Relaxed structures: amorphous SiO2/HfO2 with an oxide layer of 50% Pb and 50% Zr

Each slab has the added oxide between SiO2 below and HfO2 above. Learned potentials melted, quenched and relaxed it. DFT then relaxed only its middle, for up to 12 steps.

A slab (Hf24O108Pb4Si24Zr4), relaxed in r2SCAN:
164
Lattice="10.5 0 0 0 10.5 0 0 0 30" pbc="T T F"
O 4.816 9.271 5.482
O 5.303 1.534 5.609
O 2.946 6.941 5.706
O 7.318 10.379 5.694
O 1.127 8.597 5.797
O 5.71 4.229 5.91
Si 5.718 0.02 6.056
O 1.994 0.681 6.126
O 5.503 6.865 6.191
Si 4.252 7.87 6.198
O 0.053 6.23 6.273
O 7.854 5.862 6.408
Si 1.434 7.113 6.391
O 9.991 10.393 6.4
Si 5.011 2.874 6.491
O 3.381 3.003 6.457
O 0.699 2.908 6.566
Si 1.025 9.971 6.625
Si 8.499 0.38 6.706
O 8.59 2.023 6.683
Si 6.28 5.552 6.697
Si 2.096 2.129 6.882
Si 9.253 5.872 7.241
Si 9.8 2.844 7.413
O 5.594 0.103 7.679
O 3.852 8.416 7.665
O 9.397 4.352 7.779
O 5.571 2.79 8.035
O 1.685 7.072 8.011
O 8.112 10.235 8.149
O 1.512 9.627 8.155
O 6.005 5.307 8.298
O 2.183 1.842 8.486
O 9.069 6.907 8.504
Si 2.499 8.381 8.547
O 10.091 1.973 8.75
Si 6.66 10.375 8.861
Si 5.738 3.947 9.174
Si 0.998 2.126 9.532
O 7.098 1.121 9.887
O 5.756 9.467 9.9
O 7.098 3.722 10.013
O 0.867 3.642 10.099
O 2.892 8.263 10.079
Si 9.333 6.975 10.155
O 4.613 3.776 10.287
O 0.198 7.838 10.522
O 1.203 1.016 10.648
Si 7.57 2.387 10.784
O 9.561 5.462 10.828
O 8.155 7.756 10.937
O 9.117 2.762 11.089
O 4.037 6.029 11.074
Si 10.174 3.993 11.153
Si 4.995 9.747 11.324
O 3.755 0.322 11.351
Si 3.344 7.413 11.391
Si 4.151 4.519 11.657
Si 2.185 0.512 11.814
O 2.717 3.851 11.881
Si 0.781 8.195 12.018
O 4.455 8.39 12.037
O 1.545 9.611 12.249
O 6.931 2.178 12.263
O 2.021 7.154 12.302
O 6.213 10.145 12.316
O 0.303 3.818 12.668
Zr 8.167 8.744 12.758
O 2.003 1.607 12.998
Si 1.796 3.229 13.025
O 4.911 4.487 13.072
O 10.065 8.158 13.051
Si 6.792 0.905 13.265
O 8.184 0.13 13.619
O 7.439 7.579 14.03
Pb 7.842 5.444 14.19
O 5.856 1.215 14.506
O 2.291 3.739 14.463
Zr 4.219 4.707 15.072
O 5.845 5.833 15.459
O 9.832 5.887 15.488
O 2.864 6.113 15.605
Pb 2.595 8.331 15.855
Pb 1.184 4.685 16.165
Pb 6.481 10.407 16.282
O 4.219 3.764 16.761
O 4.805 8.677 16.914
O 7.816 8.236 16.99
Zr 6.149 6.951 17.115
Zr 9.447 6.983 17.112
O 0.642 8.21 17.07
O 7.762 5.629 17.543
O 5.359 5.762 18.577
O 2.464 2.723 18.728
O 9.672 2.913 18.713
O 6.231 3.094 18.727
O 10.028 5.526 18.671
O 2.721 7.972 18.742
O 2.612 10.445 18.744
O 6.177 0.123 18.761
Hf 4.246 3.934 18.794
O 2.524 5.221 18.83
O 9.583 10.49 18.811
Hf 7.986 4.028 18.944
O 9.54 8.039 18.975
O 6.165 8.092 18.985
Hf 0.92 9.127 19.02
Hf 4.337 9.195 19.093
Hf 0.913 3.923 19.272
Hf 7.888 9.209 19.286
Hf 2.611 1.309 20.267
Hf 9.63 1.352 20.294
Hf 6.139 1.496 20.277
O 4.358 2.472 20.324
Hf 2.679 6.582 20.315
Hf 6.003 6.604 20.403
Hf 9.657 6.622 20.42
O 7.921 2.494 20.478
O 0.929 7.712 20.512
O 7.858 5.202 20.579
O 4.347 7.784 20.634
O 0.851 2.457 20.655
O 7.86 7.721 20.715
O 0.878 10.426 20.73
O 4.369 10.473 20.732
O 4.375 5.186 20.793
O 7.858 10.492 20.817
O 0.836 5.19 20.858
O 2.616 1.091 22.446
O 6.112 1.088 22.447
O 9.617 1.087 22.452
O 2.619 6.341 22.453
O 6.114 6.338 22.456
O 9.614 6.337 22.456
O 2.611 3.815 22.648
O 6.113 3.813 22.648
O 9.617 3.81 22.647
O 6.115 9.06 22.646
O 9.614 9.062 22.643
O 2.612 9.066 22.651
Hf 0.864 4.926 22.941
Hf 4.363 4.928 22.941
Hf 7.866 4.927 22.938
Hf 0.863 10.178 22.933
Hf 4.365 10.175 22.934
Hf 7.863 10.176 22.933
Hf 2.613 2.338 24.033
Hf 6.112 2.34 24.031
Hf 9.614 2.341 24.034
Hf 2.614 7.591 24.038
Hf 6.115 7.589 24.038
Hf 9.614 7.593 24.035
O 0.872 1.045 24.406
O 4.365 1.045 24.405
O 7.857 1.048 24.403
O 0.87 6.298 24.41
O 4.364 6.295 24.415
O 7.866 6.297 24.411
O 0.862 3.485 24.466
O 4.36 3.485 24.462
O 7.865 3.487 24.458
O 0.86 8.738 24.46
O 4.365 8.735 24.459
O 7.865 8.739 24.459

A slab (Hf24O108Pb4Si24Zr4), relaxed in r2SCAN:
164
Lattice="10.5 0 0 0 10.5 0 0 0 29" pbc="T T F"
O 3.835 1.949 5.028
O 5.42 7.312 5.027
O 4.566 9.791 5.11
O 7.179 9.641 5.188
O 4.214 4.76 5.275
O 2.009 0.063 5.462
O 0.617 8.298 5.519
O 9.753 10.49 5.52
O 2.869 7.014 5.566
Si 5.799 8.831 5.593
Si 3.579 0.453 5.671
O 0.619 5.64 5.654
Si 4.319 6.324 5.77
O 7.817 1.751 5.877
Si 3.627 3.347 5.874
Si 8.202 0.136 6
Si 0.658 9.84 6.016
O 2.006 3.444 6.052
Si 1.352 7.005 6.114
O 9.778 3.491 6.162
Si 0.667 4.243 6.484
Si 8.435 2.931 6.862
O 3.978 0.544 7.249
O 5.976 8.555 7.186
O 4.425 3.103 7.27
O 7.401 4.099 7.385
O 4.625 6.351 7.373
O 0.725 9.852 7.625
O 8.092 10.269 7.595
O 1.272 7.04 7.748
Si 4.677 1.736 8.108
O 0.771 4.534 8.083
O 8.822 2.155 8.229
Si 5.634 7.336 8.199
O 6.238 1.427 8.432
Si 7.788 0.97 8.643
O 6.863 6.361 8.649
Si 6.809 4.72 8.846
Si 1.304 5.878 8.842
Si 1.272 10.276 9.076
O 1.588 1.386 9.165
O 5.26 4.369 9.277
O 2.85 5.726 9.256
O 4.839 7.959 9.495
O 2.584 9.406 9.453
O 4.132 1.605 9.596
O 0.271 6.408 9.951
O 8.035 0.298 10.082
O 7.717 4.189 10.112
Si 3.871 4.799 10.11
Si 2.695 1.99 10.178
O 0.141 10.084 10.209
O 2.792 3.561 10.382
Si 3.636 8.594 10.396
O 8.886 8.33 10.841
Si 9.177 9.948 10.878
Si 9.87 7.044 11.133
O 2.795 7.476 11.219
Si 8.618 4.232 11.503
O 4.377 5.345 11.5
O 4.241 9.616 11.515
O 2.607 1.219 11.616
O 9.762 3.102 11.626
O 9.017 5.803 11.664
O 9.166 0.172 12.332
Si 3.939 0.506 12.321
O 5.36 1.313 12.274
O 0.377 7.572 12.273
Si 1.957 7.362 12.592
Pb 5.357 3.731 12.703
O 7.738 4.069 12.898
Hf 0.051 1.726 13.017
Pb 6.865 0.093 13.463
O 2.402 8.561 13.531
O 1.996 6.064 13.591
O 1.55 2.898 13.652
O 3.555 0.433 13.88
O 0.649 0.252 14.271
O 9.435 2.462 14.454
O 4.339 3 14.761
Hf 8.469 4.191 14.848
O 9.673 5.725 14.958
Zr 2.276 9.837 14.969
O 7.011 1.475 15.308
Zr 2.478 2.851 15.315
Hf 1.038 6.178 15.303
O 6.6 4.418 15.57
O 4.203 9.083 15.866
O 1.846 4.631 16.154
Pb 4.968 5.904 16.173
O 1.607 7.925 16.212
O 2.152 1.109 16.345
Zr 5.647 2.582 16.289
Pb 9.124 1.306 16.426
O 8.861 3.602 16.838
O 4.608 0.955 17.089
O 4.058 3.877 17.176
Si 4.734 9.821 17.16
O 6.204 9.474 17.735
O 6.229 5.886 18.014
O 6.525 2.908 18.128
O 1.124 6.102 18.155
Hf 2.077 7.984 18.195
O 1.07 9.822 18.188
Hf 2.539 0.898 18.349
O 1.548 2.795 18.317
O 3.589 9.484 18.347
Hf 2.611 4.59 18.429
Zr 7.879 4.623 18.351
O 8.886 6.351 18.579
O 3.614 6.638 18.589
O 9.538 1.22 19.194
O 8.674 9.139 19.4
O 3.868 1.638 19.548
Hf 6.831 9.612 19.583
O 9.34 4.178 19.745
Hf 5.272 6.108 19.748
Hf 0.175 2.691 19.82
Hf 5.424 2.706 19.821
O 4.102 4.396 19.819
Hf 10.387 6.054 19.753
Hf 10.39 9.953 19.787
O 0.991 7.954 20.056
O 1.351 4.538 20.25
O 6.642 4.547 20.247
O 1.362 0.947 20.279
O 6.601 0.998 20.284
O 6.302 7.844 20.288
O 0.097 2.707 21.921
O 5.342 2.723 21.92
O 0.101 6.21 21.922
O 5.346 6.213 21.92
O 0.094 9.716 21.916
O 5.344 9.71 21.913
O 2.621 2.717 22.119
O 7.871 2.716 22.115
O 2.624 6.214 22.116
O 7.876 6.211 22.109
O 2.621 9.716 22.108
O 7.868 9.712 22.119
Hf 1.506 0.965 22.402
Hf 6.758 0.965 22.401
Hf 1.508 4.465 22.407
Hf 6.755 4.465 22.405
Hf 1.508 7.965 22.399
Hf 6.757 7.96 22.401
Hf 4.092 2.716 23.506
Hf 9.342 2.712 23.503
Hf 4.093 6.215 23.505
Hf 9.341 6.211 23.503
Hf 4.092 9.714 23.496
Hf 9.344 9.712 23.501
O 0.135 0.96 23.875
O 2.945 0.963 23.927
O 5.384 0.966 23.868
O 8.195 0.965 23.929
O 0.135 4.46 23.877
O 2.944 4.468 23.936
O 5.386 4.468 23.88
O 8.194 4.465 23.931
O 0.135 7.967 23.869
O 2.945 7.968 23.926
O 5.386 7.965 23.872
O 8.195 7.958 23.929

A slab (Hf24O108Pb4Si24Zr4), relaxed in r2SCAN:
164
Lattice="10.5 0 0 0 10.5 0 0 0 29" pbc="T T F"
O 3.696 0.195 5.03
O 1.957 2.213 5.067
O 0.95 10.071 5.117
O 6.264 9.827 5.23
O 7.103 7.134 5.403
O 8.821 9.131 5.413
Si 2.177 0.62 5.49
O 6.562 4.452 5.498
O 9.173 5.46 5.494
O 1.336 4.87 5.584
O 0.394 7.495 5.745
O 3.919 3.954 5.842
Si 5.102 0.3 5.886
Si 2.313 3.588 5.934
Si 7.601 5.665 5.94
Si 7.304 8.705 5.858
Si 10.387 9.056 5.901
O 5.554 1.892 6.006
Si 0.138 5.901 6.094
Si 5.445 3.518 6.3
O 2.238 0.575 7.098
O 10.259 9.547 7.443
O 4.855 10.169 7.37
O 2.057 3.175 7.481
O 6.982 8.707 7.471
O 7.612 5.646 7.562
O 0.058 5.784 7.709
O 5.776 3.847 7.89
Si 1.889 1.726 8.166
Si 5.565 8.991 8.236
O 4.657 7.613 8.275
O 0.335 1.472 8.562
Si 6.919 4.729 8.694
Si 10.296 10.442 8.772
O 2.507 6.085 8.867
Si 0.877 6.045 9.088
O 8.017 3.669 9.247
O 2.861 1.648 9.444
Si 3.544 7.246 9.364
O 2.746 8.653 9.389
O 8.816 10.293 9.467
O 0.426 7.477 9.717
O 5.729 9.363 9.748
O 6.479 5.716 9.922
O 0.741 10.029 9.999
O 0.577 4.999 10.295
Si 1.407 8.642 10.283
Si 8.062 3.05 10.739
O 7.645 1.549 10.828
Si 8.359 0.114 11.009
O 4.901 0.965 11.034
Si 3.375 1.604 11.007
O 3.929 6.981 10.967
Si 5.551 10.012 11.194
O 9.527 3.278 11.4
Si 7.146 5.502 11.405
O 8.758 5.809 11.366
O 3.548 3.08 11.599
O 6.982 3.89 11.612
Si 10.053 4.823 11.555
O 7.088 9.84 11.723
O 1.888 8.338 11.792
O 2.409 0.681 11.898
O 9.539 0.04 12.066
Si 3.451 8.022 12.197
O 4.573 9.178 12.172
Pb 2.881 4.812 12.593
O 6.473 6.26 12.635
Pb 0.687 1.302 13.048
O 0.264 4.966 12.983
O 3.282 7.737 13.791
Pb 9.242 8.821 13.839
Pb 6.33 2.223 14.01
O 0.801 9.722 14.078
Si 6.358 5.587 14.161
O 7.188 4.237 14.336
O 4.739 5.431 14.361
O 2.102 3.765 14.584
O 9.72 6.706 14.935
Hf 2.53 9.457 14.918
O 2.957 0.857 15.072
Zr 0.401 5.068 15.106
O 6.88 6.7 15.222
O 7.797 1.04 15.295
O 1.82 6.276 15.665
Hf 3.738 6.459 15.786
Hf 3.054 2.617 15.914
O 5.075 2.746 15.862
O 4.415 8.403 16.111
O 8.632 8.864 16.29
Zr 8.419 6.784 16.459
O 9.447 4.754 16.59
O 1.692 9.164 16.605
Zr 8.123 0.174 16.921
O 4.029 4.848 16.963
O 1.452 3.143 17.111
O 7.022 4.787 17.634
O 9.621 1.564 17.733
Zr 5.351 3.565 17.73
O 6.777 7.363 17.932
O 3.64 2.081 17.957
O 7.039 2.209 18.04
O 3.302 7.166 18.007
O 10.39 7.216 18.04
Hf 5.117 8.563 17.969
O 6.27 10.223 18.005
Hf 8.681 3.559 18.087
Hf 1.582 8.37 18.339
Si 1.442 3.423 18.684
O 3.659 9.629 18.897
O 0.026 4.138 18.992
O 2.493 4.42 19.323
O 8.504 10.181 19.281
O 1.176 10.065 19.352
Hf 10.095 0.77 19.545
Hf 3.249 0.917 19.494
O 5.194 4.813 19.535
Hf 6.831 6.097 19.504
Hf 6.894 0.938 19.615
Hf 3.536 6.003 19.643
O 8.428 4.858 19.651
Hf 10.118 6.11 19.673
O 1.464 2.127 19.784
O 5.122 7.424 20.015
O 5.049 1.741 20.099
O 8.548 2.149 20.122
O 1.579 7.096 20.09
O 8.545 7.28 20.147
O 3.299 0.893 21.73
O 6.804 0.893 21.731
O 10.303 0.893 21.732
O 3.307 6.144 21.731
O 6.809 6.143 21.727
O 10.304 6.142 21.73
O 3.308 3.42 21.931
O 6.81 3.422 21.928
O 10.307 3.421 21.929
O 3.307 8.672 21.925
O 6.806 8.671 21.922
O 10.307 8.671 21.925
Hf 1.556 2.309 22.216
Hf 5.059 2.311 22.215
Hf 8.557 2.308 22.217
Hf 1.557 7.56 22.212
Hf 5.056 7.559 22.21
Hf 8.556 7.559 22.21
Hf 3.308 4.895 23.317
Hf 6.81 4.898 23.315
Hf 10.307 4.895 23.317
Hf 3.305 10.146 23.315
Hf 6.805 10.143 23.314
Hf 10.305 10.145 23.315
O 1.554 0.94 23.689
O 5.053 0.941 23.687
O 8.555 0.942 23.692
O 1.556 3.749 23.745
O 5.06 3.751 23.741
O 8.558 3.752 23.742
O 1.558 6.19 23.685
O 5.059 6.191 23.684
O 8.557 6.194 23.688
O 1.556 9 23.737
O 5.056 8.999 23.738
O 8.554 9 23.734

A slab (Hf24O108Pb4Si24Zr4), relaxed in r2SCAN:
164
Lattice="10.5 0 0 0 10.5 0 0 0 30" pbc="T T F"
O 6.327 1.685 5.533
O 8.274 3.358 5.452
O 5.627 4.313 5.768
O 10.084 5.055 5.861
O 4.597 10.316 5.893
O 1.891 0.118 5.992
Si 6.782 3.162 6.024
O 0.167 2.249 6.167
Si 9.652 3.538 6.308
O 1.067 7.062 6.314
O 9.02 7.674 6.334
O 9.786 10.264 6.293
O 7.184 9.766 6.396
Si 5.993 0.391 6.461
O 3.271 8.268 6.533
O 3.303 5.57 6.609
Si 3.222 9.884 6.614
Si 0.534 0.724 6.696
Si 10.114 6.482 6.672
Si 8.67 9.215 6.824
Si 4.653 4.762 7.033
Si 2.508 6.942 7.026
O 6.888 3.154 7.652
O 4.352 3.371 7.87
O 9.363 3.619 7.891
O 5.704 0.952 7.985
O 5.41 5.811 7.999
O 3.261 10.345 8.166
O 0.81 0.624 8.325
O 9.987 6.098 8.264
O 8.748 9.251 8.446
Si 5.638 2.513 8.458
O 2.224 7.022 8.618
Si 9.175 4.836 8.93
O 6.569 7.898 8.943
Si 2.168 0.381 9.215
O 7.698 5.417 9.194
Si 6.348 6.304 9.199
Pb 8.801 1.281 9.598
Si 7.739 8.722 9.736
O 1.841 9.45 9.922
O 5.963 2.641 10.008
Si 2.123 7.868 10
O 10.027 4.392 10.225
O 2.362 1.429 10.392
O 6.971 10.042 10.448
O 5.757 5.906 10.636
O 3.56 7.551 10.668
O 8.525 7.942 10.828
O 10.301 0.841 10.988
O 0.93 7.385 10.969
Si 1.185 1.411 11.615
Si 5.962 2.574 11.651
Si 0.193 4.368 11.727
O 1.007 3.001 11.818
O 5.493 1.091 12.025
Si 6.184 10.088 12.015
O 5.044 3.833 12.128
O 7.476 2.842 12.207
Si 5.644 5.38 12.159
Si 3.965 7.77 12.225
O 4.922 9.065 12.184
O 1.33 5.376 12.336
Si 1.162 7.01 12.554
Pb 9.381 9.303 12.583
O 9.449 4.526 12.688
O 4.673 6.448 12.856
O 1.575 0.659 12.954
O 7.009 5.276 13.002
O 2.538 7.792 13.023
O 7.28 9.844 13.101
Si 8.036 4.026 13.264
O 10.434 7.377 13.477
Pb 2.488 3.455 14.144
O 0.464 2.492 14.679
O 8.266 3.691 14.785
Zr 0.897 0.514 14.999
O 9.752 9.94 15.125
Pb 9.515 6.424 15.527
O 1.752 6.276 15.557
O 2.37 9.839 15.563
O 2.726 3.904 16.22
Zr 9.499 2.839 16.297
Zr 2.347 8.071 16.434
O 0.133 4.566 16.562
Si 1.705 5.05 16.664
O 0.333 1.278 16.919
O 7.834 1.991 16.854
O 4.085 7.381 16.863
O 7.937 7.912 16.943
O 0.277 7.974 16.972
Zr 9.194 9.36 17.038
O 1.939 5.698 18.161
O 8.915 0.28 18.488
O 9.504 3.022 18.584
O 5.976 5.904 18.625
O 9.325 5.905 18.645
O 2.337 8.263 18.629
O 2.487 0.55 18.676
O 5.742 0.628 18.672
O 5.737 3.126 18.744
Hf 7.435 1.827 18.813
O 2.374 3.045 18.789
Hf 4.353 7.17 18.81
O 5.925 8.425 18.799
Hf 0.764 1.78 18.914
Hf 7.604 7.11 18.996
O 9.395 8.405 18.981
Hf 0.509 7.1 19.06
Hf 4.105 1.796 19.166
O 3.971 5.598 20.126
Hf 2.312 4.441 20.237
Hf 9.337 4.436 20.161
Hf 5.864 4.517 20.176
Hf 2.377 9.662 20.213
O 0.523 0.321 20.276
Hf 5.835 9.788 20.271
Hf 9.196 9.855 20.345
O 0.632 5.596 20.433
O 7.521 0.471 20.533
O 7.641 3.126 20.539
O 7.629 5.626 20.476
O 4.084 0.399 20.618
O 4.079 8.358 20.615
O 0.58 3.053 20.663
O 4.087 3.119 20.734
O 0.738 8.303 20.71
O 7.584 8.375 20.707
O 2.352 9.488 22.349
O 2.352 4.239 22.354
O 5.853 4.243 22.356
O 9.345 4.243 22.356
O 5.853 9.491 22.351
O 9.343 9.492 22.351
O 2.355 1.712 22.545
O 9.355 1.716 22.549
O 2.354 6.961 22.547
O 9.353 6.964 22.549
O 5.857 1.714 22.551
O 5.855 6.964 22.551
Hf 0.605 2.828 22.837
Hf 4.105 2.828 22.836
Hf 7.604 2.832 22.84
Hf 0.605 8.076 22.833
Hf 4.106 8.077 22.834
Hf 7.604 8.081 22.837
Hf 2.355 0.24 23.932
Hf 5.856 0.241 23.936
Hf 9.354 0.242 23.935
Hf 2.355 5.491 23.937
Hf 5.856 5.492 23.941
Hf 9.353 5.493 23.94
O 0.603 4.197 24.308
O 4.105 4.197 24.31
O 7.602 4.199 24.318
O 0.602 9.447 24.302
O 4.104 9.446 24.305
O 7.603 9.448 24.312
O 0.606 1.388 24.362
O 4.104 1.387 24.363
O 7.606 1.389 24.363
O 0.605 6.639 24.363
O 4.104 6.639 24.364
O 7.606 6.641 24.365

A slab (Hf24O108Pb4Si24Zr4), relaxed in r2SCAN:
164
Lattice="10.5 0 0 0 10.5 0 0 0 30" pbc="T T F"
O 10.432 10.447 5.278
O 2.629 0.649 5.379
O 0.204 5.222 5.376
O 7.85 9.579 5.402
O 2.8 4.302 5.496
O 0.784 2.546 5.557
O 5.471 4.987 5.608
O 8.093 5.905 5.567
O 9.876 7.841 5.73
O 6.049 7.687 5.761
O 5.212 10.276 5.775
Si 1.084 0.961 5.86
Si 1.238 4.073 5.957
Si 9.383 9.387 5.971
O 4.524 2.376 6.091
Si 6.55 6.152 6.074
Si 9.622 6.257 6.077
Si 4.026 0.804 6.248
Si 4.257 4.004 6.191
Si 6.425 9.243 6.159
O 1.032 0.646 7.447
O 1.184 4.244 7.569
O 9.28 9.691 7.577
O 4.113 4.438 7.748
O 6.723 6.075 7.669
O 9.85 6.064 7.695
O 3.598 0.367 7.781
O 6.734 9.429 7.761
Si 8.024 10.09 8.525
Si 2.177 0.593 8.57
O 7.815 1.216 8.615
Si 0.467 5.274 8.589
O 5.628 2.714 8.895
O 2.006 2.074 9.238
Si 4.726 3.999 9.195
O 1.603 6.174 9.232
Si 6.316 6.455 9.245
O 5.079 7.472 9.611
Si 6.75 1.837 9.711
O 10.118 4.507 9.744
O 2.182 10.019 9.746
O 5.752 5.061 9.833
O 8.536 9.576 9.956
O 7.548 6.987 10.217
O 0.397 8.208 10.183
O 3.643 3.689 10.377
O 6.023 0.623 10.502
Si 1.335 6.965 10.618
Si 2.399 2.702 10.672
O 7.604 2.663 10.798
Si 9.868 9.272 10.819
O 2.806 7.268 11.107
Si 4.347 7.715 11.079
Si 1.809 0.015 11.246
O 0.152 0.144 11.199
Si 10.478 4.49 11.327
O 4.382 9.315 11.347
O 1.257 3.499 11.487
O 2.628 1.372 11.59
O 0.521 6.001 11.67
Si 7.741 7.75 11.667
Si 5.679 10.184 11.791
O 6.786 9.001 11.944
O 9.217 8.414 12.033
Si 7.851 3.11 12.342
O 9.263 3.988 12.259
O 4.999 6.853 12.288
O 2.028 9.38 12.341
O 6.58 4.044 12.752
O 7.7 6.682 12.881
O 5.519 0.47 13.171
O 7.92 1.972 13.469
Zr 6.105 5.73 13.535
Si 1.96 9.63 13.918
O 2.002 0.673 14.312
O 0.701 8.822 14.508
Pb 3.05 4.246 14.649
Pb 9.104 8.012 14.715
Zr 6.54 1.088 14.845
O 3.174 9.002 14.838
Pb 10.446 2.137 14.996
O 6.666 5.75 15.419
O 0.221 6.554 15.434
O 7.551 10.076 15.396
O 1.13 3.988 15.531
O 3.758 2.401 15.659
Zr 1.939 7.56 15.932
O 3.321 6.06 16.054
Hf 2.931 0.351 16.186
O 9.081 3.854 16.182
O 5.049 0.347 16.269
O 6.559 2.715 16.264
Pb 5.858 8.636 16.396
O 1.314 1.462 16.638
Hf 0.015 5.118 16.842
Hf 7.398 4.57 16.919
O 1.993 9.158 17.214
Zr 4.765 2.595 17.374
O 8.834 6.12 17.632
O 1.401 6.531 17.698
O 5.469 4.556 17.801
O 2.997 3.723 17.933
O 3.376 1.067 18.15
O 6.847 7.901 18.343
Hf 3.257 5.678 18.356
O 3.861 7.667 18.357
Hf 1.526 2.263 18.456
O 0.262 3.892 18.618
O 0.1 0.931 18.862
O 7.802 4.024 19.019
Hf 1.721 8.201 19.133
Hf 8.629 7.338 19.337
O 10.266 8.522 19.254
O 5.217 2.415 19.515
Hf 5.406 7.713 19.718
O 5.135 9.712 19.739
Hf 5.984 4.301 19.864
O 4.585 5.731 19.897
O 2.101 6.365 20.049
Hf 4.067 0.743 20.076
Hf 9.531 3.981 20.234
O 2.389 2.206 20.292
O 2.393 9.71 20.263
Hf 9.65 0.291 20.353
O 6.994 6.307 20.384
O 8.092 9.466 20.37
O 9.41 5.941 20.553
O 8.994 2.08 20.748
O 5.809 8.023 21.725
O 0.637 4.145 21.778
O 0.6 0.562 21.864
O 5.989 4.319 21.89
O 6.021 0.862 22.023
O 3.287 4.366 22.025
O 0.765 7.84 21.996
O 3.209 7.827 21.966
O 3.226 0.71 22.111
Hf 2.386 2.573 22.253
O 8.481 4.066 22.315
Hf 2.18 6.028 22.271
Hf 2.098 9.524 22.336
Hf 7.213 9.522 22.259
Hf 7.422 5.892 22.442
O 8.457 7.918 22.486
O 8.532 0.434 22.911
Hf 7.333 2.371 23.401
Hf 4.696 7.801 23.38
Hf 10.06 4.252 23.499
Hf 4.816 4.501 23.534
Hf 10.118 7.593 23.537
Hf 4.748 0.614 23.633
Hf 10.293 0.914 23.632
O 3.972 2.578 23.703
O 1.057 2.577 23.779
O 0.866 6.004 23.841
O 6.045 6.33 23.816
O 5.991 9.337 23.829
O 3.553 6.118 23.87
O 3.442 9.461 23.942
O 8.926 5.944 23.96
O 0.465 9.489 23.985
O 9.144 2.524 24.341
O 6.504 3.857 24.32
O 6.274 1.304 24.641

A slab (Hf24O108Pb4Si24Zr4), relaxed in r2SCAN:
164
Lattice="10.5 0 0 0 10.5 0 0 0 29" pbc="T T F"
O 8.019 7.15 5.027
O 6.321 9.27 5.133
O 5.318 6.712 5.279
O 4.869 4.063 5.42
O 8.17 0.663 5.483
Si 6.573 7.713 5.605
O 5.598 1.404 5.655
O 0.346 6.641 5.675
O 3.066 2.214 5.833
Si 6.651 0.181 5.92
O 2.818 5.676 5.926
Si 4.449 5.534 6.02
O 0.367 1.914 6.071
Si 9.285 6.987 6.066
Si 4.62 2.615 6.152
Si 9.27 1.555 6.348
O 8.524 3.012 6.252
O 1.88 10.378 6.398
Si 1.857 1.486 6.63
Si 1.638 6.504 6.676
O 9.398 8.479 6.718
O 8.886 5.684 6.948
O 2.342 7.92 6.996
O 6.735 7.722 7.225
Si 8.494 4.187 7.365
O 6.513 10.289 7.518
O 4.791 5.529 7.615
Si 1.972 9.331 7.631
O 9.37 0.597 7.671
O 4.869 2.918 7.754
Si 9.541 9.507 7.974
O 7.057 4.287 8.065
O 1.124 5.967 8.143
O 2.27 1.735 8.218
Si 6.81 8.898 8.335
O 9.59 3.572 8.393
Si 5.484 4.293 8.409
O 0.569 9.319 8.467
O 3.149 9.835 8.623
O 8.332 9.037 8.965
Si 3.056 0.805 9.313
O 5.793 8.617 9.508
O 4.523 1.262 9.789
Si 1.233 5.804 9.768
Si 9.888 3.3 9.97
O 5.263 4.669 9.96
O 2.758 5.41 10.064
O 10.485 1.808 10.222
O 0.341 4.566 10.345
O 0.779 7.164 10.535
O 2.258 0.718 10.706
Si 4.155 5.515 10.841
O 8.576 3.347 10.91
O 4.423 7.105 11.076
Si 5.456 8.369 11.078
Si 0.74 0.771 11.227
O 6.705 1.57 11.167
O 0.154 9.735 11.184
Si 5.176 1.021 11.256
O 5.066 9.904 11.608
Si 0.544 8.213 11.781
O 6.716 7.899 11.934
Pb 8.042 6.034 12.044
Si 7.669 2.59 12.058
Pb 8.141 9.805 12.149
O 4.144 4.709 12.219
O 4.521 1.95 12.386
O 9.728 7.752 12.634
O 0.656 1.286 12.736
O 1.851 8.383 12.699
O 6.986 3.801 12.871
O 8.417 1.62 13.086
Si 4.026 3.338 13.079
O 2.451 3.104 13.291
Si 1.531 1.958 13.971
O 7.841 6.156 14.264
O 7.991 9.491 14.324
O 4.763 3.624 14.474
Zr 1.994 9.205 14.545
O 2.331 0.677 14.563
O 0.546 2.755 14.946
Zr 9.043 7.809 14.901
Zr 7.104 4.182 14.975
O 0.168 9.1 15.017
Pb 8.785 0.962 15.229
O 8.871 3.937 15.759
O 2.302 5.217 15.894
O 2.928 8.084 15.865
O 6.637 2.187 16.006
O 10.165 6.406 15.989
Hf 0.33 4.437 16.13
O 5.898 5.072 16.241
Zr 3.959 4.203 16.302
O 2.862 2.556 16.586
O 8.455 8.192 16.811
Pb 6.247 7.183 17.187
Hf 2.469 7.073 17.48
Hf 6.207 1.737 17.833
O 0.266 3.345 17.837
O 3.923 5.65 17.912
O 4.444 0.503 18.041
O 7.948 0.535 18.038
O 0.859 5.761 18.044
Hf 9.681 7.105 18.034
O 0.954 8.353 18.122
O 0.809 0.793 18.224
O 7.971 5.975 18.155
Hf 2.726 1.677 18.282
O 4.793 3.159 18.304
Hf 9.48 1.97 18.625
O 7.624 3.016 18.585
O 3.513 8.213 18.769
O 6.244 8.59 19.258
O 9.402 8.576 19.504
Hf 0.716 9.755 19.533
O 2.502 3.197 19.568
Hf 0.83 4.484 19.633
Hf 4.177 4.621 19.616
Hf 7.939 4.678 19.65
Hf 4.498 9.65 19.589
Hf 7.773 9.76 19.629
O 2.607 0.197 20.022
O 9.595 0.536 20.114
O 6.143 0.58 20.1
O 9.649 3.275 20.082
O 6.049 5.359 20.089
O 9.676 5.827 20.065
O 2.519 5.699 20.171
O 0.841 4.538 21.757
O 4.337 4.54 21.759
O 7.846 4.542 21.759
O 0.836 9.79 21.752
O 4.346 9.791 21.753
O 7.841 9.792 21.752
O 0.845 1.818 21.94
O 4.339 1.818 21.945
O 7.842 1.818 21.945
O 0.842 7.064 21.95
O 4.341 7.066 21.947
O 7.84 7.067 21.948
Hf 2.591 0.7 22.231
Hf 6.091 0.701 22.233
Hf 9.593 0.699 22.232
Hf 2.591 5.947 22.242
Hf 9.591 5.948 22.242
Hf 6.09 5.95 22.239
Hf 0.844 3.282 23.338
Hf 4.34 3.283 23.34
Hf 7.844 3.283 23.338
Hf 0.841 8.534 23.336
Hf 4.342 8.535 23.336
Hf 7.841 8.538 23.337
O 2.587 4.574 23.715
O 6.091 4.577 23.71
O 9.596 4.576 23.716
O 2.589 9.824 23.699
O 6.093 9.83 23.708
O 9.59 9.828 23.707
O 2.591 2.13 23.765
O 6.091 2.136 23.761
O 9.595 2.133 23.758
O 2.593 7.384 23.768
O 6.09 7.387 23.765
O 9.589 7.386 23.765
